Relaxed structures: P41212 TeO2(110) on I-42d AgGaS2(101)

2 cells of TeO2(110) on 3 of AgGaS2(101), with [1-10] along [11-1]; the film is strained by +3.4% and −4.4% in the plane and −0.7% along its normal. The learned potential PET-MAD placed the film on the substrate, for up to three pairs of terminations. DFT then relaxed up to 6 Å on each side of the interface, with the rest of the substrate held and the rest of the film rigid, and the same atoms of each slab alone.

The strained slab of P41212 TeO2(110) alone (96 O and 48 Te atoms), relaxed in r2SCAN+rVV10:
144
Lattice="-2.8673 5.9002 0 -14.3365 -5.9002 0 0 0 34.56" pbc="T T F"
O -11.422 -4.328 6.463
O -4.249 -1.375 6.462
Te -13.198 0.48 7.37
Te -6.028 3.432 7.37
Te -9.339 -2.179 7.482
Te -2.17 0.771 7.483
O -11.802 1.823 7.71
O -4.631 4.773 7.712
O -7.937 -1.583 8.528
O -0.767 1.369 8.528
O -10.796 -1.916 8.584
O -3.626 1.034 8.584
O -13.746 0.735 9.188
O -6.578 3.686 9.187
O -15.773 -1.385 9.254
O -8.604 1.564 9.254
O -13.1 -1.796 9.964
O -5.931 1.155 9.963
O -13.094 -4.655 10.336
O -5.926 -1.705 10.336
Te -14.75 -0.455 10.421
Te -7.582 2.495 10.42
Te -14.875 -4.14 10.605
Te -11.485 -2.466 10.617
Te -7.706 -1.19 10.605
Te -4.316 0.484 10.617
Te -11.026 1.069 10.774
Te -3.858 4.02 10.774
O -8.614 -2.803 10.92
O -1.446 0.147 10.919
O -10.549 -0.893 11.142
O -3.38 2.057 11.142
O -12.511 0.893 11.945
O -9.574 1.404 11.949
O -5.343 3.844 11.945
O -2.406 4.354 11.949
O -12.23 -2.308 12.553
O -5.062 0.642 12.553
O -14.384 -4.293 12.671
O -7.215 -1.343 12.671
O -11.858 -4.853 13.526
O -4.689 -1.903 13.526
O -14.633 -1.728 13.537
O -7.465 1.223 13.537
Te -13.247 -3.29 13.808
Te -6.078 -0.34 13.808
Te -16.402 -1.145 13.966
Te -12.959 0.464 13.961
Te -9.234 1.805 13.966
Te -5.791 3.414 13.961
Te -9.653 -1.814 14.144
Te -2.485 1.136 14.144
O -10.103 0.195 14.403
O -12.08 2.075 14.383
O -2.934 3.145 14.403
O -4.912 5.025 14.383
O -11.158 -2.017 15.289
O -8.149 -1.634 15.29
O -3.99 0.933 15.289
O -0.981 1.317 15.29
O -15.771 -1.323 15.979
O -13.589 0.639 15.978
O -8.603 1.627 15.979
O -6.42 3.589 15.978
O -13.199 -4.678 16.891
O -13.291 -1.903 16.88
O -6.031 -1.728 16.891
O -6.123 1.048 16.88
Te -14.68 -0.34 17.162
Te -7.512 2.61 17.162
Te -14.969 -4.095 17.319
Te -11.525 -2.486 17.315
Te -7.8 -1.145 17.319
Te -4.357 0.464 17.315
Te -11.087 1.136 17.498
Te -3.919 4.086 17.498
O -10.646 -0.875 17.736
O -3.478 2.075 17.736
O -8.669 -2.755 17.756
O -1.501 0.195 17.756
O -12.592 0.933 18.643
O -9.583 1.317 18.644
O -5.423 3.883 18.643
O -2.415 4.267 18.644
O -14.338 -4.273 19.333
O -12.155 -2.311 19.331
O -7.169 -1.323 19.333
O -4.987 0.639 19.331
O -11.858 -4.853 20.233
O -4.689 -1.903 20.233
O -14.633 -1.728 20.244
O -7.465 1.223 20.244
Te -13.247 -3.29 20.515
Te -6.078 -0.34 20.515
Te -16.402 -1.145 20.673
Te -12.959 0.464 20.668
Te -9.234 1.805 20.673
Te -5.791 3.414 20.668
Te -9.653 -1.814 20.852
Te -2.485 1.136 20.852
O -10.103 0.195 21.11
O -12.08 2.075 21.09
O -2.934 3.145 21.11
O -4.912 5.025 21.09
O -11.143 -2.101 21.997
O -3.975 0.849 21.997
O -8.194 -1.592 22.052
O -1.026 1.358 22.052
O -15.73 -1.256 22.674
O -13.605 0.736 22.655
O -8.562 1.694 22.674
O -6.437 3.686 22.655
O -13.22 -4.593 23.636
O -13.267 -1.816 23.578
O -6.052 -1.643 23.636
O -6.098 1.134 23.578
Te -14.642 -0.261 23.887
Te -7.473 2.69 23.887
Te -14.992 -4.04 24.053
Te -11.518 -2.386 24.071
Te -7.823 -1.09 24.053
Te -4.35 0.564 24.071
Te -11.267 1.203 24.17
Te -4.099 4.153 24.17
O -10.611 -0.765 24.315
O -3.442 2.185 24.315
O -8.672 -2.671 24.608
O -1.504 0.279 24.608
O -12.691 0.891 25.274
O -5.522 3.841 25.274
O -9.703 1.358 25.414
O -2.535 4.308 25.414
O -14.293 -4.031 26.138
O -12.126 -2.158 26.135
O -7.125 -1.081 26.138
O -4.957 0.792 26.135
O -14.701 -1.21 26.973
O -7.533 1.74 26.973
Te -13.509 -2.741 27.224
Te -6.341 0.209 27.224
Te -9.499 1.624 27.312
Te -2.33 4.574 27.312
O -9.513 -0.03 28.021
O -2.344 2.92 28.021

The interface (30 Ag, 30 Ga, 96 O, 60 S and 48 Te atoms), relaxed in r2SCAN+rVV10:
264
Lattice="-2.8673 5.9002 0 -14.3365 -5.9002 0 0 0 60.48" pbc="T T F"
S -15.687 -2.487 7.252
S -9.953 -2.487 7.252
S -7.085 3.413 7.252
S -12.748 -4.74 8.048
S -9.88 1.16 8.048
S -4.146 1.16 8.048
Ga -14.677 -0.838 8.263
Ga -8.943 -0.838 8.263
Ga -3.208 -0.838 8.263
Ga -11.464 -3.036 8.818
Ga -8.596 2.864 8.818
Ga -2.862 2.864 8.818
S -12.782 -1.187 9.378
S -7.047 -1.187 9.378
S -4.18 4.713 9.378
Ag -14.21 -5.084 10.087
Ag -11.343 0.816 10.087
Ag -5.608 0.816 10.087
S -10.278 -3.425 10.757
S -7.411 2.475 10.757
S -1.677 2.475 10.757
Ag -14.343 -1.609 11.35
Ag -8.609 -1.609 11.35
Ag -5.741 4.291 11.35
S -15.77 0.328 12.205
S -10.036 0.328 12.205
S -4.301 0.328 12.205
Ga -11.469 -3.854 12.641
Ga -8.602 2.046 12.641
Ga -2.867 2.046 12.641
S -12.686 -2.031 13.268
S -6.951 -2.03 13.268
S -4.084 3.87 13.268
Ga -11.469 -0.207 13.894
Ga -5.735 -0.207 13.894
Ga -2.867 5.693 13.894
S -12.903 1.511 14.331
S -7.168 1.511 14.331
S -1.434 1.511 14.331
Ag -14.336 -2.46 15.147
Ag -8.602 -2.46 15.147
Ag -5.735 3.44 15.147
S -15.987 -0.637 15.774
S -10.253 -0.637 15.774
S -4.518 -0.637 15.774
Ag -11.469 -4.714 16.4
Ag -8.602 1.186 16.4
Ag -2.867 1.186 16.4
S -12.903 -2.785 17.217
S -7.168 -2.785 17.217
S -4.301 3.115 17.217
Ga -11.469 -1.067 17.653
Ga -5.735 -1.067 17.653
Ga -2.867 4.833 17.653
S -12.686 0.756 18.28
S -6.951 0.756 18.28
S -1.216 0.756 18.28
Ga -14.336 -3.32 18.906
Ga -8.602 -3.32 18.906
Ga -5.735 2.58 18.906
S -15.77 -1.603 19.343
S -10.036 -1.603 19.343
S -4.301 -1.603 19.343
Ag -14.336 0.326 20.159
Ag -8.602 0.326 20.159
Ag -2.867 0.326 20.159
S -13.12 -3.75 20.786
S -10.253 2.15 20.786
S -4.518 2.15 20.786
Ag -11.469 -1.927 21.412
Ag -5.735 -1.927 21.412
Ag -2.867 3.973 21.412
S -12.903 0.002 22.228
S -7.168 0.002 22.228
S -1.434 0.002 22.228
Ga -14.336 -4.18 22.665
Ga -11.469 1.72 22.665
Ga -5.735 1.72 22.665
S -15.553 -2.357 23.292
S -9.818 -2.357 23.292
S -6.951 3.543 23.292
Ga -14.336 -0.534 23.918
Ga -8.602 -0.534 23.918
Ga -2.867 -0.534 23.918
S -12.903 -4.716 24.355
S -10.036 1.184 24.355
S -4.301 1.184 24.355
Ag -11.469 -2.787 25.171
Ag -8.602 3.113 25.171
Ag -2.867 3.113 25.171
S -13.12 -0.964 25.797
S -7.386 -0.964 25.797
S -4.518 4.937 25.797
Ag -14.35 -5.039 26.406
Ag -11.595 0.962 26.384
Ag -5.693 0.846 26.473
S -1.443 2.781 27.214
S -10.111 -3.037 27.307
S -7.132 2.823 27.251
Ga -14.326 -1.445 27.681
Ga -8.625 -1.35 27.664
Ga -5.719 4.543 27.705
S -9.761 0.562 28.141
S -15.561 0.389 28.243
S -4.055 0.474 28.405
Ga -11.486 -3.743 29.029
Ga -8.542 2.323 28.967
Ga -2.755 2.296 29.018
S -7.117 -1.809 29.332
S -12.959 -1.995 29.443
S -4.217 4.075 29.352
Ag -11.618 0.169 29.657
Ag -6.03 0.424 29.94
Ag -14.433 -5.532 30.015
Ag -8.779 -2.867 30.719
S -13.419 1.383 30.925
S -7.739 1.886 31.019
S -1.729 1.96 30.952
Ag -5.71 3.165 31.031
Ag -14.782 -1.714 31.204
O -9.664 -0.643 31.494
O -16.418 -0.403 32.151
Te -10.083 0.875 32.478
Te -3.914 0.796 32.625
Te -11.256 -2.132 32.706
O -4.325 2.596 32.87
O -11.477 -0.243 33.305
Te -3.342 4.82 33.283
O -9.761 -2.585 33.726
O -5.198 0.035 33.823
O -2.444 0.639 33.796
O -12.568 -2.884 33.87
O -8.99 0.589 34.016
O -2.108 3.744 34.303
O -7.212 2.787 34.516
O -14.293 -0.275 34.573
O -7.351 -2.962 34.927
O -0.225 0.179 34.926
Te -8.359 1.757 35.48
O -14.43 -2.918 35.711
Te -8.844 -2.146 35.701
Te -15.387 -1.201 35.691
O -7.187 0.096 35.651
Te -12.558 -3.385 35.818
Te -5.387 -0.431 35.785
Te -1.801 0.928 35.812
Te -12.146 0.266 35.961
Te -4.994 3.171 35.963
O -11.695 -1.779 36.196
O -2.637 -0.711 36.231
O -4.491 1.187 36.201
O -9.822 -3.677 36.303
O -10.658 0.449 37.138
O -6.431 2.88 37.145
O -3.497 3.419 37.122
O -13.6 -0.099 37.156
O -7.998 -2.279 37.633
O -0.8 0.654 37.614
O -13.047 -3.255 37.918
O -5.863 -0.314 37.915
O -15.605 -2.722 38.706
O -15.697 0.053 38.717
O -8.437 0.228 38.706
O -8.529 3.003 38.717
Te -14.216 -4.285 38.988
Te -7.048 -1.335 38.988
Te -13.928 -0.53 39.145
Te -10.203 0.811 39.141
Te -6.76 2.42 39.145
Te -3.035 3.761 39.141
Te -10.641 -2.811 39.324
Te -3.473 0.139 39.324
O -11.082 -0.799 39.563
O -13.059 1.08 39.583
O -3.913 2.151 39.563
O -5.891 4.031 39.583
O -12.145 -2.991 40.47
O -9.137 -2.608 40.469
O -4.977 -0.041 40.47
O -1.968 0.342 40.469
O -14.559 -0.352 41.159
O -9.573 0.636 41.157
O -7.391 2.598 41.159
O -2.405 3.586 41.157
O -14.172 -5.672 42.059
O -14.264 -2.897 42.071
O -7.003 -2.722 42.059
O -7.095 0.053 42.071
Te -15.65 -1.335 42.342
Te -8.482 1.615 42.342
Te -12.494 -3.48 42.499
Te -8.769 -2.139 42.494
Te -5.326 -0.53 42.499
Te -1.601 0.811 42.494
Te -12.075 0.14 42.678
Te -4.907 3.09 42.678
O -9.648 -3.749 42.916
O -11.626 -1.87 42.936
O -2.48 -0.799 42.916
O -4.457 1.08 42.936
O -13.579 -0.041 43.824
O -10.57 0.342 43.823
O -6.41 2.909 43.824
O -3.402 3.292 43.823
O -13.125 -3.302 44.513
O -8.14 -2.314 44.511
O -5.957 -0.352 44.513
O -0.971 0.636 44.511
O -15.605 -2.722 45.413
O -15.697 0.053 45.424
O -8.437 0.228 45.413
O -8.529 3.003 45.424
Te -14.216 -4.285 45.695
Te -7.048 -1.335 45.695
Te -10.203 0.811 45.848
Te -3.035 3.761 45.848
Te -13.928 -0.53 45.852
Te -6.76 2.42 45.852
Te -10.641 -2.811 46.031
Te -3.473 0.139 46.031
O -11.082 -0.799 46.27
O -13.059 1.08 46.29
O -3.913 2.151 46.27
O -5.891 4.031 46.29
O -12.1 -3.033 47.232
O -9.152 -2.524 47.177
O -4.932 -0.083 47.232
O -1.984 0.426 47.177
O -9.557 0.539 47.835
O -2.389 3.49 47.835
O -14.6 -0.419 47.853
O -7.432 2.531 47.853
O -14.196 -5.759 48.757
O -14.242 -2.982 48.816
O -7.028 -2.809 48.757
O -7.074 -0.032 48.816
Te -15.689 -1.414 49.067
Te -8.52 1.536 49.067
Te -12.471 -3.535 49.233
Te -5.303 -0.585 49.233
Te -8.777 -2.239 49.25
Te -11.895 0.072 49.35
Te -1.608 0.711 49.25
Te -4.726 3.022 49.35
O -9.684 -3.86 49.495
O -2.516 -0.91 49.495
O -11.622 -1.954 49.788
O -4.454 0.996 49.788
O -10.471 0.384 50.454
O -3.303 3.334 50.454
O -13.459 -0.083 50.593
O -6.29 2.867 50.593
O -13.17 -3.544 51.318
O -8.169 -2.467 51.315
O -6.002 -0.594 51.318
O -1.001 0.483 51.315
O -15.629 -0.465 52.153
O -8.46 2.485 52.153
Te -13.954 -4.834 52.404
Te -6.785 -1.884 52.404
Te -13.663 -0.349 52.492
Te -6.495 2.601 52.492
O -13.649 1.305 53.201
O -6.481 4.255 53.201

The interface (30 Ag, 30 Ga, 96 O, 60 S and 48 Te atoms), relaxed in r2SCAN+rVV10:
264
Lattice="-2.8673 5.9002 0 -14.3365 -5.9002 0 0 0 60.48" pbc="T T F"
S -13.467 -0.214 7.034
S -7.732 -0.214 7.034
S -1.998 -0.214 7.034
Ag -11.65 -1.62 7.494
Ag -5.916 -1.62 7.494
Ag -3.048 4.28 7.494
Ag -14.618 -4.791 8.278
Ag -11.75 1.109 8.278
Ag -6.016 1.109 8.278
S -15.654 -2.531 8.808
S -9.92 -2.531 8.808
S -7.052 3.369 8.808
Ga -14.256 -0.691 9.072
Ga -8.521 -0.691 9.072
Ga -2.787 -0.691 9.072
S -12.657 -4.81 9.799
S -9.79 1.09 9.799
S -4.055 1.091 9.799
Ga -11.473 -2.964 10.452
Ga -8.606 2.936 10.452
Ga -2.871 2.936 10.452
S -12.91 -1.25 10.868
S -7.176 -1.25 10.868
S -4.309 4.65 10.868
Ag -14.317 -5.236 11.673
Ag -11.45 0.664 11.673
Ag -5.715 0.664 11.673
S -10.253 -3.424 12.316
S -7.386 2.476 12.316
S -1.651 2.476 12.316
Ag -14.337 -1.601 12.942
Ag -8.602 -1.601 12.942
Ag -5.735 4.3 12.942
S -15.77 0.328 13.759
S -10.036 0.328 13.759
S -4.301 0.328 13.759
Ga -11.469 -3.854 14.195
Ga -8.602 2.046 14.195
Ga -2.867 2.046 14.195
S -12.686 -2.031 14.822
S -6.951 -2.03 14.822
S -4.084 3.87 14.822
Ga -11.469 -0.207 15.448
Ga -5.735 -0.207 15.448
Ga -2.867 5.693 15.448
S -12.903 1.511 15.885
S -7.168 1.511 15.885
S -1.434 1.511 15.885
Ag -14.336 -2.46 16.701
Ag -8.602 -2.46 16.701
Ag -5.735 3.44 16.701
S -15.987 -0.637 17.328
S -10.253 -0.637 17.328
S -4.518 -0.637 17.328
Ag -11.469 -4.714 17.954
Ag -8.602 1.186 17.954
Ag -2.867 1.186 17.954
S -12.903 -2.785 18.77
S -7.168 -2.785 18.77
S -4.301 3.115 18.77
Ga -11.469 -1.067 19.207
Ga -5.735 -1.067 19.207
Ga -2.867 4.833 19.207
S -12.686 0.756 19.834
S -6.951 0.756 19.834
S -1.216 0.756 19.834
Ga -14.336 -3.32 20.46
Ga -8.602 -3.32 20.46
Ga -5.735 2.58 20.46
S -15.77 -1.603 20.897
S -10.036 -1.603 20.897
S -4.301 -1.603 20.897
Ag -14.336 0.326 21.713
Ag -8.602 0.326 21.713
Ag -2.867 0.326 21.713
S -13.12 -3.75 22.34
S -10.253 2.15 22.34
S -4.518 2.15 22.34
Ag -11.469 -1.927 22.966
Ag -5.735 -1.927 22.966
Ag -2.867 3.973 22.966
S -12.903 0.002 23.782
S -7.168 0.002 23.782
S -1.434 0.002 23.782
Ga -14.336 -4.18 24.219
Ga -11.469 1.72 24.219
Ga -5.735 1.72 24.219
S -15.553 -2.357 24.846
S -9.818 -2.357 24.846
S -6.951 3.543 24.846
Ga -14.336 -0.534 25.472
Ga -8.602 -0.534 25.472
Ga -2.867 -0.534 25.472
S -12.883 -4.707 25.904
S -10.03 1.185 25.918
S -4.262 1.221 25.899
Ag -11.425 -2.781 26.791
Ag -8.562 3.107 26.788
Ag -2.749 3.109 26.855
S -4.513 4.915 27.303
S -13.118 -0.981 27.355
S -7.447 -1.025 27.363
Ag -5.681 0.652 27.906
Ag -11.417 0.793 28.028
Ag -14.045 -5.35 28.051
S -15.516 -3.323 28.753
S -10.001 -3.183 28.838
S -7.065 2.659 28.795
Ga -5.761 4.543 29.167
Ga -14.213 -1.439 29.327
Ga -8.621 -1.41 29.31
Ga -3.161 2.301 29.681
S -4.182 0.344 29.923
Ga -8.965 2.37 29.926
S -9.886 0.359 30.029
S -15.537 0.216 30.095
Ga -11.486 -3.78 30.482
S -4.124 4.039 30.627
S -7.096 -1.864 30.912
S -12.833 -2.05 30.985
O -10.573 -4.078 32.098
O -2.549 -0.137 32.818
Te -10.228 -1.051 33.202
Te -13.375 0.305 33.194
Te -5.784 3.988 33.215
Te -3.031 1.839 33.29
O -11.463 0.517 33.386
O -4.029 3.649 33.776
O -8.768 -0.588 34.217
O -11.284 -1.997 34.381
O -4.375 1.12 34.358
O -1.549 2.049 34.38
O -13.822 1.234 34.791
O -8.751 2.291 34.936
O -15.897 -0.766 34.959
O -6.522 4.298 34.958
O -6.318 -0.983 35.649
O -13.488 -4.057 35.738
O -13.414 -1.199 35.874
Te -15.017 0.295 36.128
O -6.371 1.77 36.062
Te -7.844 3.315 36.11
Te -15.172 -3.4 36.303
Te -7.98 -0.371 36.276
Te -4.63 1.171 36.441
Te -11.739 -1.816 36.452
Te -11.22 1.877 36.483
Te -4.061 4.836 36.518
O -10.795 -0.19 36.576
O -3.648 2.779 36.593
O -8.788 -2.032 36.706
O -1.667 0.91 36.894
O -12.666 1.611 37.674
O -9.747 2.084 37.67
O -5.5 4.52 37.704
O -2.556 5.03 37.681
O -14.39 -3.492 38.309
O -7.215 -0.528 38.267
O -12.304 -1.445 38.423
O -5.099 1.496 38.463
O -11.998 -4.076 39.273
O -4.83 -1.126 39.273
O -14.774 -0.951 39.285
O -7.606 1.999 39.285
Te -13.388 -2.514 39.556
Te -6.219 0.436 39.556
Te -16.543 -0.368 39.713
Te -13.1 1.241 39.708
Te -9.375 2.582 39.713
Te -5.932 4.191 39.708
Te -9.794 -1.038 39.892
Te -2.626 1.912 39.892
O -9.354 -3.049 40.13
O -2.186 -0.099 40.13
O -10.243 0.971 40.15
O -3.075 3.921 40.15
O -11.299 -1.241 41.037
O -8.29 -0.857 41.038
O -4.131 1.709 41.037
O -1.122 2.093 41.038
O -15.912 -0.547 41.727
O -13.73 1.415 41.725
O -8.744 2.403 41.727
O -6.561 4.365 41.725
O -13.34 -3.901 42.638
O -13.432 -1.126 42.627
O -6.172 -0.951 42.638
O -6.264 1.824 42.627
Te -14.821 0.436 42.909
Te -7.653 3.386 42.909
Te -15.109 -3.318 43.066
Te -11.666 -1.709 43.062
Te -7.941 -0.368 43.066
Te -4.498 1.241 43.062
Te -11.228 1.912 43.245
Te -4.06 4.862 43.245
O -8.81 -1.979 43.504
O -10.787 -0.099 43.484
O -1.641 0.971 43.504
O -3.619 2.851 43.484
O -12.732 1.709 44.39
O -9.724 2.093 44.391
O -5.564 4.66 44.39
O -2.556 5.043 44.391
O -14.478 -3.497 45.08
O -12.296 -1.535 45.079
O -7.31 -0.547 45.08
O -5.128 1.415 45.079
O -11.998 -4.076 45.981
O -4.83 -1.126 45.981
O -14.774 -0.951 45.992
O -7.606 1.999 45.992
Te -13.388 -2.514 46.263
Te -6.219 0.436 46.263
Te -16.543 -0.368 46.42
Te -13.1 1.241 46.416
Te -9.375 2.582 46.42
Te -5.932 4.191 46.416
Te -9.794 -1.038 46.599
Te -2.626 1.912 46.599
O -9.354 -3.049 46.837
O -2.186 -0.099 46.837
O -10.243 0.971 46.857
O -3.075 3.921 46.857
O -8.27 -0.769 47.709
O -1.102 2.181 47.709
O -11.203 -1.269 47.845
O -4.035 1.681 47.845
O -10.948 -4.365 48.414
O -3.78 -1.415 48.414
O -15.919 -0.476 48.419
O -8.751 2.474 48.419
O -13.395 -1.024 49.136
O -6.227 1.926 49.136
O -13.447 -3.881 49.581
O -6.279 -0.931 49.581
Te -14.765 0.43 49.638
Te -7.597 3.38 49.638
Te -15.252 -3.375 49.783
Te -11.754 -1.725 49.834
Te -8.084 -0.425 49.783
Te -4.586 1.225 49.834
Te -11.468 1.823 49.912
Te -4.3 4.773 49.912
O -9.001 -2.053 50.004
O -1.832 0.897 50.004
O -10.906 -0.14 50.408
O -3.737 2.81 50.408
O -12.901 1.643 51.029
O -5.733 4.593 51.029
O -9.855 2.204 51.122
O -2.686 5.154 51.122
O -12.92 -1.697 51.712
O -5.752 1.253 51.712
O -15.16 -3.55 51.928
O -7.991 -0.6 51.928
O -12.853 -4.557 52.732
O -5.685 -1.607 52.732
Te -16.821 -0.188 52.936
Te -9.653 2.762 52.936
Te -13.849 -2.687 52.974
Te -6.681 0.263 52.974
O -15.375 -1.256 53.44
O -8.207 1.694 53.44

The strained slab of P41212 TeO2(110) alone (96 O and 48 Te atoms), relaxed in r2SCAN+rVV10:
144
Lattice="-2.8673 5.9002 0 -14.3365 -5.9002 0 0 0 34.56" pbc="T T F"
O -10.111 -3.158 6.879
O -2.94 -0.209 6.881
Te -10.319 -1.125 7.494
Te -13.119 0.985 7.467
Te -3.148 1.825 7.493
Te -5.95 3.934 7.468
O -11.284 0.793 7.774
O -4.115 3.741 7.776
O -11.702 -1.716 8.593
O -8.869 -0.996 8.627
O -4.531 1.233 8.593
O -1.698 1.955 8.626
O -15.917 -0.717 9.214
O -13.724 1.327 9.236
O -8.749 2.231 9.214
O -6.556 4.275 9.237
O -13.561 -4.018 9.941
O -6.394 -1.069 9.942
O -13.6 -1.22 10.397
Te -15.057 0.315 10.414
O -6.431 1.73 10.397
Te -7.89 3.264 10.414
Te -15.217 -3.393 10.571
Te -8.049 -0.444 10.571
Te -11.84 -1.783 10.71
Te -4.671 1.167 10.709
O -10.869 -0.175 10.836
Te -11.259 1.894 10.793
O -3.701 2.775 10.835
Te -4.09 4.844 10.793
O -8.85 -2.051 11.186
O -1.681 0.899 11.186
O -12.694 1.563 11.977
O -9.749 2.055 11.954
O -5.525 4.513 11.977
O -2.58 5.006 11.954
O -14.389 -3.481 12.548
O -7.22 -0.531 12.548
O -12.255 -1.483 12.737
O -5.086 1.467 12.737
O -12.007 -4.091 13.553
O -4.838 -1.141 13.553
O -14.782 -0.966 13.565
O -7.614 1.984 13.565
Te -13.396 -2.529 13.836
Te -6.228 0.421 13.836
Te -16.551 -0.383 13.993
Te -13.108 1.226 13.988
Te -9.383 2.567 13.993
Te -5.94 4.176 13.988
Te -9.803 -1.053 14.172
Te -2.634 1.897 14.172
O -9.362 -3.064 14.41
O -2.194 -0.114 14.41
O -10.252 0.956 14.43
O -3.083 3.906 14.43
O -11.307 -1.256 15.317
O -8.299 -0.872 15.318
O -4.139 1.694 15.317
O -1.131 2.078 15.318
O -15.92 -0.562 16.007
O -13.738 1.4 16.005
O -8.752 2.388 16.007
O -6.57 4.35 16.005
O -13.349 -3.916 16.918
O -13.44 -1.141 16.907
O -6.18 -0.966 16.918
O -6.272 1.809 16.907
Te -14.829 0.421 17.189
Te -7.661 3.371 17.189
Te -15.118 -3.334 17.347
Te -11.675 -1.724 17.342
Te -7.949 -0.383 17.347
Te -4.506 1.226 17.342
Te -11.236 1.897 17.525
Te -4.068 4.847 17.525
O -8.818 -1.994 17.784
O -10.796 -0.114 17.764
O -1.65 0.956 17.784
O -3.627 2.836 17.764
O -12.741 1.694 18.67
O -9.732 2.078 18.671
O -5.572 4.645 18.67
O -2.564 5.028 18.671
O -14.487 -3.512 19.36
O -12.304 -1.55 19.359
O -7.319 -0.562 19.36
O -5.136 1.4 19.359
O -12.007 -4.091 20.261
O -4.838 -1.141 20.261
O -14.782 -0.966 20.272
O -7.614 1.984 20.272
Te -13.396 -2.529 20.543
Te -6.228 0.421 20.543
Te -16.551 -0.383 20.7
Te -13.108 1.226 20.696
Te -9.383 2.567 20.7
Te -5.94 4.176 20.696
Te -9.803 -1.053 20.879
Te -2.634 1.897 20.879
O -9.362 -3.064 21.117
O -2.194 -0.114 21.117
O -10.252 0.956 21.137
O -3.083 3.906 21.137
O -8.278 -0.784 21.989
O -1.11 2.166 21.989
O -11.211 -1.284 22.125
O -4.043 1.666 22.125
O -10.957 -4.38 22.694
O -3.788 -1.43 22.694
O -15.928 -0.491 22.699
O -8.759 2.459 22.699
O -13.403 -1.039 23.416
O -6.235 1.911 23.416
O -13.456 -3.896 23.861
O -6.288 -0.946 23.861
Te -14.773 0.415 23.918
Te -7.605 3.365 23.918
Te -15.261 -3.39 24.063
Te -11.762 -1.74 24.114
Te -8.092 -0.44 24.063
Te -4.594 1.21 24.114
Te -11.477 1.808 24.192
Te -4.309 4.758 24.192
O -9.009 -2.068 24.284
O -1.841 0.882 24.284
O -10.914 -0.155 24.688
O -3.746 2.795 24.688
O -12.909 1.628 25.309
O -5.741 4.578 25.309
O -9.863 2.189 25.402
O -2.695 5.139 25.402
O -12.928 -1.712 25.992
O -5.76 1.238 25.992
O -15.168 -3.565 26.208
O -8 -0.615 26.208
O -12.862 -4.572 27.012
O -5.694 -1.622 27.012
Te -16.83 -0.203 27.216
Te -9.661 2.747 27.216
Te -13.857 -2.702 27.254
Te -6.689 0.248 27.254
O -15.383 -1.271 27.72
O -8.215 1.679 27.72
